Relaxed crystal structures

MgSe (P63/mmc), relaxed in rev-vdW-DF2:
{"group": "P6_3/mmc", "cell": {"a": 4.514, "c": 5.625}, "sites": [["Mg", "2c", "1/3", "2/3", 0.25], ["Se", "2d", "1/3", "2/3", 0.75]]}

MgTe (Pnma), relaxed in rev-vdW-DF2:
{"group": "Pnma", "cell": {"a": 7.145, "b": 4.75, "c": 7.904}, "sites": [["Mg", "4c", 0.1402, 0.25, 0.1091], ["Te", "4c", 0.2455, 0.25, 0.4488]]}

HgS (Pnma), relaxed in rev-vdW-DF2:
{"group": "Pnma", "cell": {"a": 7.259, "b": 6.429, "c": 4.305}, "sites": [["Hg", "4c", 0.1094, 0.25, 0.2419], ["S", "4c", 0.3547, 0.25, 0.6115]]}

GeS (Pnma), relaxed in rev-vdW-DF2:
{"group": "Pnma", "cell": {"a": 7.928, "b": 3.643, "c": 5.782}, "sites": [["Ge", "4c", -0.0102, 0.25, 0.236], ["S", "4c", 0.176, 0.25, 0.5902]]}

HgSe (Pnma), relaxed in rev-vdW-DF2:
{"group": "Pnma", "cell": {"a": 7.539, "b": 6.562, "c": 4.446}, "sites": [["Hg", "4c", 0.1116, 0.25, 0.243], ["Se", "4c", 0.3574, 0.25, 0.6313]]}

ZnS (Pnma), relaxed in rev-vdW-DF2:
{"group": "Pnma", "cell": {"a": 6.301, "b": 3.963, "c": 6.682}, "sites": [["Zn", "4c", 0.1532, 0.25, 0.1095], ["S", "4c", 0.2701, 0.25, 0.4352]]}

CaTe (P63/mmc), relaxed in rev-vdW-DF2:
{"group": "P6_3/mmc", "cell": {"a": 4.42, "c": 7.588}, "sites": [["Ca", "2a", 0, 0, 0], ["Te", "2c", "1/3", "2/3", 0.25]]}

GeS (Pnma), relaxed in rev-vdW-DF2:
{"group": "Pnma", "cell": {"a": 4.036, "b": 3.796, "c": 10.74}, "sites": [["Ge", "4c", 0.1628, 0.25, 0.1256], ["S", "4c", 0.2442, 0.25, 0.9007]]}

BeS (Pnma), relaxed in rev-vdW-DF2:
{"group": "Pnma", "cell": {"a": 5.888, "b": 3.494, "c": 5.983}, "sites": [["Be", "4c", 0.1448, 0.25, 0.0966], ["S", "4c", 0.2792, 0.25, 0.4182]]}
